Relaxed surfaces of TiBeGa (P63/mmc)

Miller indices refer to the conventional cell with roughly a = 3.9 Å, c = 12.0 Å. A slab's termination, or an adsorbate's site, needn't be the most stable one. Unless it was free, the lattice is the bulk crystal's, which may come from another functional.

A (10-14) slab (16 Be, 16 Ga and 16 Ti atoms), relaxed in r2SCAN:
48
Lattice="3.9406 0 0 0 18.0133 0 0 0 22.2162" pbc="T T F"
Ga 0 6.62 7.395
Ga 1.97 11.149 7.445
Be 1.97 2.252 7.659
Be 0 15.797 7.714
Ti 0 3.821 7.833
Ti 1.97 8.295 7.792
Ti 0 12.837 7.765
Ti 1.97 17.347 7.844
Ga 0 1.135 7.95
Ga 1.97 14.666 7.949
Be 0 10.248 8.219
Be 1.97 5.75 8.254
Ga 1.97 3.885 9.578
Ga 0 8.429 9.614
Be 1.97 13.005 9.629
Be 0 17.424 9.551
Ti 1.97 1.21 9.969
Ti 0 5.71 10.019
Ti 1.97 10.196 10.012
Ti 0 14.724 9.975
Be 1.97 7.482 10.281
Ga 0 12.013 10.289
Ga 1.97 16.602 10.422
Be 0 3.139 10.463
Ga 0 1.321 11.795
Be 1.97 14.784 11.753
Ga 1.97 5.91 11.927
Be 0 10.441 11.935
Ti 1.97 3.199 12.241
Ti 0 7.727 12.204
Ti 1.97 12.213 12.197
Ti 0 16.714 12.248
Be 0 4.918 12.588
Ga 1.97 9.495 12.602
Ga 0 14.039 12.638
Be 1.97 0.5 12.665
Be 1.97 7.675 13.998
Be 0 12.173 13.962
Ga 0 3.257 14.268
Ga 1.97 16.788 14.266
Ti 0 0.577 14.372
Ti 0 9.629 14.424
Ti 1.97 14.102 14.383
Be 1.97 2.127 14.502
Ti 1.97 5.087 14.451
Be 0 15.671 14.557
Ga 0 6.775 14.772
Ga 1.97 11.303 14.821

A (10-14) slab with Cl added as an adsorbate (32 Be, 1 Cl, 32 Ga and 32 Ti atoms), relaxed in r2SCAN with the first 48 atoms held:
97
Lattice="7.8812 0 0 0 18.0133 0 0 0 22.2162" pbc="T T F"
Ga 0 6.62 6.145
Ga 3.941 6.62 6.145
Ga 1.97 11.149 6.195
Ga 5.911 11.149 6.195
Be 1.97 2.252 6.409
Be 5.911 2.252 6.409
Ti 1.97 8.295 6.542
Ti 5.911 8.295 6.542
Ti 0 12.837 6.515
Ti 3.941 12.837 6.515
Be 0 15.797 6.464
Be 3.941 15.797 6.464
Ti 0 3.821 6.583
Ti 3.941 3.821 6.583
Ti 1.97 17.347 6.594
Ti 5.911 17.347 6.594
Ga 0 1.135 6.7
Ga 3.941 1.135 6.7
Ga 1.97 14.666 6.699
Ga 5.911 14.666 6.699
Be 1.97 5.75 7.004
Be 5.911 5.75 7.004
Be 0 10.248 6.969
Be 3.941 10.248 6.969
Ga 1.97 3.885 8.328
Ga 5.911 3.885 8.328
Be 0 17.424 8.301
Be 3.941 17.424 8.301
Ga 0 8.429 8.364
Ga 3.941 8.429 8.364
Be 1.97 13.005 8.379
Be 5.911 13.005 8.379
Ti 1.97 1.21 8.719
Ti 5.911 1.21 8.719
Ti 0 14.724 8.725
Ti 3.941 14.724 8.725
Ti 0 5.71 8.769
Ti 3.941 5.71 8.769
Ti 1.97 10.196 8.762
Ti 5.911 10.196 8.762
Be 1.97 7.482 9.031
Be 5.911 7.482 9.031
Ga 0 12.013 9.039
Ga 3.941 12.013 9.039
Be 0 3.139 9.213
Be 3.941 3.139 9.213
Ga 1.97 16.602 9.172
Ga 5.911 16.602 9.172
Ga 0 1.298 10.521
Ga 3.941 1.325 10.541
Be 1.978 14.778 10.495
Be 5.904 14.778 10.495
Ga 1.971 5.909 10.675
Ga 5.91 5.909 10.675
Be 3.941 10.429 10.669
Be 0 10.454 10.693
Ti 2.001 12.206 10.946
Ti 5.88 12.206 10.946
Ti 1.96 3.194 10.994
Ti 5.921 3.194 10.994
Ti 0 7.725 10.959
Ti 3.941 7.725 10.956
Ti 3.941 16.715 10.992
Ti 0 16.665 11.055
Be 0 4.925 11.343
Be 3.941 4.917 11.331
Ga 1.971 9.494 11.345
Ga 5.91 9.494 11.345
Ga 0 13.999 11.343
Be 1.969 0.511 11.406
Be 5.912 0.511 11.406
Ga 3.941 14.051 11.393
Be 0 12.058 12.572
Be 1.974 7.683 12.749
Be 5.908 7.683 12.749
Be 3.941 12.207 12.751
Ga 0 3.279 13.031
Ga 3.941 3.279 13.017
Ga 2.001 16.836 13.018
Ga 5.88 16.836 13.018
Ti 0 0.622 13.1
Ti 3.941 0.607 13.128
Ti 1.971 5.099 13.202
Ti 5.91 5.099 13.202
Ti 0 9.605 13.158
Ti 3.941 9.642 13.164
Ti 1.938 14.119 13.151
Ti 5.943 14.119 13.151
Be 1.973 2.149 13.255
Be 5.908 2.149 13.255
Be 3.941 15.678 13.306
Be 0 15.819 13.424
Ga 0 6.781 13.525
Ga 3.941 6.781 13.523
Ga 1.957 11.3 13.579
Ga 5.924 11.3 13.579
Cl 0 14.379 14.864

A (10-14) slab with Cl added as an adsorbate (32 Be, 1 Cl, 32 Ga and 32 Ti atoms), relaxed in r2SCAN with the first 48 atoms held:
97
Lattice="7.8812 0 0 0 18.0133 0 0 0 22.2162" pbc="T T F"
Ga 0 6.62 6.145
Ga 3.941 6.62 6.145
Ga 1.97 11.149 6.195
Ga 5.911 11.149 6.195
Be 1.97 2.252 6.409
Be 5.911 2.252 6.409
Ti 1.97 8.295 6.542
Ti 5.911 8.295 6.542
Ti 0 12.837 6.515
Ti 3.941 12.837 6.515
Be 0 15.797 6.464
Be 3.941 15.797 6.464
Ti 0 3.821 6.583
Ti 3.941 3.821 6.583
Ti 1.97 17.347 6.594
Ti 5.911 17.347 6.594
Ga 0 1.135 6.7
Ga 3.941 1.135 6.7
Ga 1.97 14.666 6.699
Ga 5.911 14.666 6.699
Be 1.97 5.75 7.004
Be 5.911 5.75 7.004
Be 0 10.248 6.969
Be 3.941 10.248 6.969
Ga 1.97 3.885 8.328
Ga 5.911 3.885 8.328
Be 0 17.424 8.301
Be 3.941 17.424 8.301
Ga 0 8.429 8.364
Ga 3.941 8.429 8.364
Be 1.97 13.005 8.379
Be 5.911 13.005 8.379
Ti 1.97 1.21 8.719
Ti 5.911 1.21 8.719
Ti 0 14.724 8.725
Ti 3.941 14.724 8.725
Ti 0 5.71 8.769
Ti 3.941 5.71 8.769
Ti 1.97 10.196 8.762
Ti 5.911 10.196 8.762
Be 1.97 7.482 9.031
Be 5.911 7.482 9.031
Ga 0 12.013 9.039
Ga 3.941 12.013 9.039
Be 0 3.139 9.213
Be 3.941 3.139 9.213
Ga 1.97 16.602 9.172
Ga 5.911 16.602 9.172
Ga 3.954 1.315 10.549
Ga 7.868 1.315 10.549
Be 1.97 14.818 10.541
Be 5.911 14.758 10.475
Ga 1.97 5.892 10.66
Ga 5.911 5.914 10.676
Be 0.001 10.437 10.679
Be 3.94 10.437 10.679
Ti 1.97 12.217 10.941
Ti 5.911 12.197 10.949
Ti 1.97 3.145 11.048
Ti 5.911 3.209 10.97
Ti 0.011 7.721 10.956
Ti 3.93 7.721 10.956
Ti 4.014 16.698 10.975
Ti 7.808 16.698 10.975
Be 1.97 0.448 11.337
Be 0 4.917 11.323
Be 3.94 4.917 11.323
Ga 5.911 9.486 11.336
Be 5.911 0.516 11.435
Ga 1.97 9.503 11.36
Ga 3.947 14.027 11.379
Ga 7.875 14.027 11.379
Be 1.97 7.676 12.742
Be 5.911 7.688 12.745
Be 3.942 12.169 12.708
Be 7.879 12.169 12.708
Ga 1.97 16.628 12.754
Ga 3.988 3.298 13.004
Ga 7.833 3.298 13.004
Ti 1.97 14.051 13.145
Ti 5.911 14.124 13.123
Ga 5.911 16.845 13.064
Ti 0.106 0.589 13.157
Ti 3.835 0.589 13.157
Be 5.911 2.083 13.235
Ti 1.97 5.132 13.195
Ti 5.911 5.11 13.208
Ti 3.959 9.631 13.171
Ti 7.863 9.631 13.171
Be 3.944 15.663 13.311
Be 7.878 15.663 13.311
Be 1.97 2.336 13.422
Ga 3.946 6.796 13.529
Ga 7.876 6.796 13.529
Ga 1.97 11.288 13.565
Ga 5.911 11.316 13.575
Cl 1.97 1.008 14.951

A (10-14) slab with Cl added as an adsorbate (32 Be, 1 Cl, 32 Ga and 32 Ti atoms), relaxed in r2SCAN with the first 48 atoms held:
97
Lattice="7.8812 0 0 0 18.0133 0 0 0 22.2162" pbc="T T F"
Ga 0 6.62 6.145
Ga 3.941 6.62 6.145
Ga 1.97 11.149 6.195
Ga 5.911 11.149 6.195
Be 1.97 2.252 6.409
Be 5.911 2.252 6.409
Ti 1.97 8.295 6.542
Ti 5.911 8.295 6.542
Ti 0 12.837 6.515
Ti 3.941 12.837 6.515
Be 0 15.797 6.464
Be 3.941 15.797 6.464
Ti 0 3.821 6.583
Ti 3.941 3.821 6.583
Ti 1.97 17.347 6.594
Ti 5.911 17.347 6.594
Ga 0 1.135 6.7
Ga 3.941 1.135 6.7
Ga 1.97 14.666 6.699
Ga 5.911 14.666 6.699
Be 1.97 5.75 7.004
Be 5.911 5.75 7.004
Be 0 10.248 6.969
Be 3.941 10.248 6.969
Ga 1.97 3.885 8.328
Ga 5.911 3.885 8.328
Be 0 17.424 8.301
Be 3.941 17.424 8.301
Ga 0 8.429 8.364
Ga 3.941 8.429 8.364
Be 1.97 13.005 8.379
Be 5.911 13.005 8.379
Ti 1.97 1.21 8.719
Ti 5.911 1.21 8.719
Ti 0 14.724 8.725
Ti 3.941 14.724 8.725
Ti 0 5.71 8.769
Ti 3.941 5.71 8.769
Ti 1.97 10.196 8.762
Ti 5.911 10.196 8.762
Be 1.97 7.482 9.031
Be 5.911 7.482 9.031
Ga 0 12.013 9.039
Ga 3.941 12.013 9.039
Be 0 3.139 9.213
Be 3.941 3.139 9.213
Ga 1.97 16.602 9.172
Ga 5.911 16.602 9.172
Ga -0.001 1.332 10.546
Ga 3.941 1.332 10.546
Be 1.97 14.785 10.519
Be 5.911 14.787 10.521
Ga 1.97 5.913 10.678
Ga 5.911 5.898 10.665
Be 0.006 10.447 10.691
Be 3.935 10.447 10.691
Ti 5.911 12.221 10.937
Ti 1.97 3.205 10.983
Ti 5.911 3.203 10.988
Ti 3.963 7.714 10.954
Ti 7.859 7.714 10.954
Ti 1.97 12.187 11.005
Ti 3.951 16.735 10.975
Ti 7.871 16.735 10.975
Be 0 4.917 11.338
Be 3.94 4.917 11.338
Ga 1.97 9.454 11.306
Ga 5.911 9.498 11.349
Be 1.97 0.508 11.402
Be 5.911 0.512 11.409
Ga 0.016 14.042 11.422
Ga 3.925 14.042 11.422
Be 1.97 7.673 12.741
Be 5.911 7.675 12.75
Be 3.953 12.107 12.657
Be 7.869 12.107 12.657
Ga 0 3.254 13.01
Ga 3.941 3.254 13.01
Ga 1.97 16.805 12.989
Ga 5.911 16.802 13.008
Ti 0.004 0.574 13.12
Ti 3.937 0.574 13.12
Ti 0.03 9.616 13.14
Ti 3.91 9.616 13.14
Ti 5.911 14.112 13.134
Be 1.97 2.132 13.24
Be 5.911 2.125 13.245
Ti 1.97 5.078 13.197
Ti 5.911 5.09 13.19
Ti 1.97 14.123 13.294
Be 3.944 15.715 13.273
Be 7.878 15.715 13.273
Ga 0.005 6.766 13.516
Ga 3.935 6.766 13.516
Ga 5.911 11.278 13.582
Ga 1.97 11.298 13.669
Cl 1.97 13.252 15.424

A (10-14) slab with OH added as an adsorbate (32 Be, 32 Ga, 1 H, 1 O and 32 Ti atoms), relaxed in r2SCAN with the first 48 atoms held:
98
Lattice="7.8812 0 0 0 18.0133 0 0 0 22.2162" pbc="T T F"
Ga 0 6.62 6.145
Ga 3.941 6.62 6.145
Ga 1.97 11.149 6.195
Ga 5.911 11.149 6.195
Be 1.97 2.252 6.409
Be 5.911 2.252 6.409
Ti 1.97 8.295 6.542
Ti 5.911 8.295 6.542
Ti 0 12.837 6.515
Ti 3.941 12.837 6.515
Be 0 15.797 6.464
Be 3.941 15.797 6.464
Ti 0 3.821 6.583
Ti 3.941 3.821 6.583
Ti 1.97 17.347 6.594
Ti 5.911 17.347 6.594
Ga 0 1.135 6.7
Ga 3.941 1.135 6.7
Ga 1.97 14.666 6.699
Ga 5.911 14.666 6.699
Be 1.97 5.75 7.004
Be 5.911 5.75 7.004
Be 0 10.248 6.969
Be 3.941 10.248 6.969
Ga 1.97 3.885 8.328
Ga 5.911 3.885 8.328
Be 0 17.424 8.301
Be 3.941 17.424 8.301
Ga 0 8.429 8.364
Ga 3.941 8.429 8.364
Be 1.97 13.005 8.379
Be 5.911 13.005 8.379
Ti 1.97 1.21 8.719
Ti 5.911 1.21 8.719
Ti 0 14.724 8.725
Ti 3.941 14.724 8.725
Ti 0 5.71 8.769
Ti 3.941 5.71 8.769
Ti 1.97 10.196 8.762
Ti 5.911 10.196 8.762
Be 1.97 7.482 9.031
Be 5.911 7.482 9.031
Ga 0 12.013 9.039
Ga 3.941 12.013 9.039
Be 0 3.139 9.213
Be 3.941 3.139 9.213
Ga 1.97 16.602 9.172
Ga 5.911 16.602 9.172
Ga 0 1.294 10.524
Ga 3.941 1.324 10.542
Be 1.983 14.774 10.487
Be 5.898 14.774 10.487
Ga 1.97 5.91 10.674
Ga 5.911 5.91 10.674
Be 3.941 10.417 10.655
Be 0 10.453 10.69
Ti 2.016 12.203 10.95
Ti 5.865 12.203 10.95
Ti 1.961 3.194 10.995
Ti 5.92 3.194 10.995
Ti 0 7.725 10.96
Ti 3.941 7.725 10.958
Ti 3.941 16.716 10.999
Ti 0 16.65 11.066
Be 0 4.922 11.34
Be 3.941 4.92 11.331
Ga 1.97 9.495 11.346
Ga 5.911 9.495 11.346
Ga 0 13.979 11.285
Be 1.969 0.508 11.409
Be 5.912 0.508 11.409
Ga 3.941 14.06 11.418
Be 0 12.053 12.552
Be 1.974 7.686 12.75
Be 5.907 7.686 12.75
Be 3.941 12.229 12.783
Ga 0 3.28 13.034
Ga 3.941 3.285 13.018
Ga 2.007 16.84 13.03
Ga 5.874 16.84 13.03
Ti 0 0.614 13.105
Ti 3.941 0.616 13.129
Ti 1.874 14.127 13.143
Ti 6.008 14.127 13.143
Ti 1.968 5.104 13.202
Ti 5.914 5.104 13.202
Ti 0 9.617 13.165
Ti 3.941 9.655 13.16
Be 1.971 2.152 13.257
Be 5.91 2.152 13.257
Be 3.941 15.651 13.32
Be 0 15.82 13.446
Ga 0 6.79 13.528
Ga 3.941 6.785 13.526
Ga 1.956 11.319 13.585
Ga 5.925 11.319 13.585
O 0 14.48 14.334
H 0 14.553 15.294

A (10-14) slab with OH added as an adsorbate (32 Be, 32 Ga, 1 H, 1 O and 32 Ti atoms), relaxed in r2SCAN with the first 48 atoms held:
98
Lattice="7.8812 0 0 0 18.0133 0 0 0 22.2162" pbc="T T F"
Ga 0 6.62 6.145
Ga 3.941 6.62 6.145
Ga 1.97 11.149 6.195
Ga 5.911 11.149 6.195
Be 1.97 2.252 6.409
Be 5.911 2.252 6.409
Ti 1.97 8.295 6.542
Ti 5.911 8.295 6.542
Ti 0 12.837 6.515
Ti 3.941 12.837 6.515
Be 0 15.797 6.464
Be 3.941 15.797 6.464
Ti 0 3.821 6.583
Ti 3.941 3.821 6.583
Ti 1.97 17.347 6.594
Ti 5.911 17.347 6.594
Ga 0 1.135 6.7
Ga 3.941 1.135 6.7
Ga 1.97 14.666 6.699
Ga 5.911 14.666 6.699
Be 1.97 5.75 7.004
Be 5.911 5.75 7.004
Be 0 10.248 6.969
Be 3.941 10.248 6.969
Ga 1.97 3.885 8.328
Ga 5.911 3.885 8.328
Be 0 17.424 8.301
Be 3.941 17.424 8.301
Ga 0 8.429 8.364
Ga 3.941 8.429 8.364
Be 1.97 13.005 8.379
Be 5.911 13.005 8.379
Ti 1.97 1.21 8.719
Ti 5.911 1.21 8.719
Ti 0 14.724 8.725
Ti 3.941 14.724 8.725
Ti 0 5.71 8.769
Ti 3.941 5.71 8.769
Ti 1.97 10.196 8.762
Ti 5.911 10.196 8.762
Be 1.97 7.482 9.031
Be 5.911 7.482 9.031
Ga 0 12.013 9.039
Ga 3.941 12.013 9.039
Be 0 3.139 9.213
Be 3.941 3.139 9.213
Ga 1.97 16.602 9.172
Ga 5.911 16.602 9.172
Ga 3.956 1.314 10.54
Ga 7.866 1.314 10.54
Be 1.97 14.825 10.547
Be 5.911 14.763 10.478
Ga 1.97 5.893 10.664
Ga 5.911 5.914 10.676
Be 0.001 10.441 10.681
Be 3.94 10.441 10.681
Ti 1.97 12.221 10.943
Ti 5.911 3.208 10.981
Ti 0.008 7.725 10.956
Ti 3.932 7.725 10.956
Ti 5.911 12.202 10.951
Ti 4.029 16.702 10.979
Ti 7.793 16.702 10.979
Ti 1.97 3.134 11.057
Be 1.97 0.428 11.281
Be 0.001 4.918 11.327
Be 3.94 4.918 11.327
Ga 5.911 9.493 11.34
Be 5.911 0.527 11.446
Ga 1.97 9.505 11.357
Ga 3.948 14.031 11.382
Ga 7.874 14.031 11.382
Be 1.971 7.678 12.739
Be 5.911 7.695 12.749
Be 3.943 12.172 12.71
Be 7.879 12.172 12.71
Ga 1.971 16.608 12.714
Ga 3.991 3.307 13.018
Ga 7.832 3.307 13.018
Ti 0.151 0.606 13.144
Ti 3.79 0.607 13.144
Ti 5.911 14.136 13.123
Ga 5.911 16.868 13.087
Ti 1.971 5.125 13.199
Ti 5.911 5.122 13.21
Ti 3.955 9.636 13.17
Ti 7.868 9.636 13.171
Ti 1.97 14.052 13.152
Be 5.911 2.071 13.253
Be 3.947 15.678 13.32
Be 7.875 15.678 13.32
Be 1.97 2.329 13.431
Ga 3.943 6.8 13.528
Ga 7.879 6.8 13.527
Ga 1.97 11.298 13.569
Ga 5.911 11.316 13.573
O 1.971 1.049 14.388
H 1.971 1.2 15.339

A (10-14) slab with OH added as an adsorbate (32 Be, 32 Ga, 1 H, 1 O and 32 Ti atoms), relaxed in r2SCAN with the first 48 atoms held:
98
Lattice="7.8812 0 0 0 18.0133 0 0 0 22.2162" pbc="T T F"
Ga 0 6.62 6.145
Ga 3.941 6.62 6.145
Ga 1.97 11.149 6.195
Ga 5.911 11.149 6.195
Be 1.97 2.252 6.409
Be 5.911 2.252 6.409
Ti 1.97 8.295 6.542
Ti 5.911 8.295 6.542
Ti 0 12.837 6.515
Ti 3.941 12.837 6.515
Be 0 15.797 6.464
Be 3.941 15.797 6.464
Ti 0 3.821 6.583
Ti 3.941 3.821 6.583
Ti 1.97 17.347 6.594
Ti 5.911 17.347 6.594
Ga 0 1.135 6.7
Ga 3.941 1.135 6.7
Ga 1.97 14.666 6.699
Ga 5.911 14.666 6.699
Be 1.97 5.75 7.004
Be 5.911 5.75 7.004
Be 0 10.248 6.969
Be 3.941 10.248 6.969
Ga 1.97 3.885 8.328
Ga 5.911 3.885 8.328
Be 0 17.424 8.301
Be 3.941 17.424 8.301
Ga 0 8.429 8.364
Ga 3.941 8.429 8.364
Be 1.97 13.005 8.379
Be 5.911 13.005 8.379
Ti 1.97 1.21 8.719
Ti 5.911 1.21 8.719
Ti 0 14.724 8.725
Ti 3.941 14.724 8.725
Ti 0 5.71 8.769
Ti 3.941 5.71 8.769
Ti 1.97 10.196 8.762
Ti 5.911 10.196 8.762
Be 1.97 7.482 9.031
Be 5.911 7.482 9.031
Ga 0 12.013 9.039
Ga 3.941 12.013 9.039
Be 0 3.139 9.213
Be 3.941 3.139 9.213
Ga 1.97 16.602 9.172
Ga 5.911 16.602 9.172
Ga 0 1.329 10.546
Ga 3.941 1.331 10.548
Be 1.97 14.78 10.509
Be 5.91 14.784 10.514
Ga 1.971 5.915 10.679
Ga 5.911 5.895 10.662
Be 0.005 10.445 10.69
Be 3.935 10.447 10.692
Ti 5.908 12.223 10.93
Ti 1.97 3.205 10.985
Ti 5.912 3.202 10.99
Ti 3.971 7.712 10.957
Ti 7.852 7.712 10.956
Ti 1.971 12.177 11.016
Ti 3.952 16.734 10.977
Ti 7.872 16.729 10.982
Be 0.001 4.918 11.339
Be 3.94 4.917 11.338
Ga 1.97 9.443 11.291
Be 1.97 0.504 11.405
Be 5.912 0.509 11.412
Ga 5.911 9.503 11.361
Ga 0.016 14.043 11.415
Ga 3.923 14.045 11.417
Be 3.96 12.106 12.639
Be 7.859 12.103 12.632
Be 1.97 7.686 12.749
Be 5.911 7.677 12.756
Ga 0 3.254 13.011
Ga 3.942 3.254 13.011
Ga 1.97 16.796 12.995
Ga 5.913 16.796 13.011
Ti 0.005 0.573 13.123
Ti 3.938 0.571 13.122
Ti 0.061 9.636 13.139
Ti 3.88 9.636 13.138
Ti 5.91 14.107 13.128
Be 1.971 2.132 13.242
Be 5.912 2.123 13.249
Ti 1.972 5.082 13.197
Ti 5.911 5.097 13.187
Ti 1.967 14.094 13.3
Be 0.001 15.694 13.286
Be 3.944 15.704 13.276
Ga 0.008 6.772 13.52
Ga 3.934 6.774 13.52
Ga 5.91 11.282 13.582
Ga 1.972 11.352 13.732
O 1.935 13.081 14.933
H 1.158 13.114 15.503
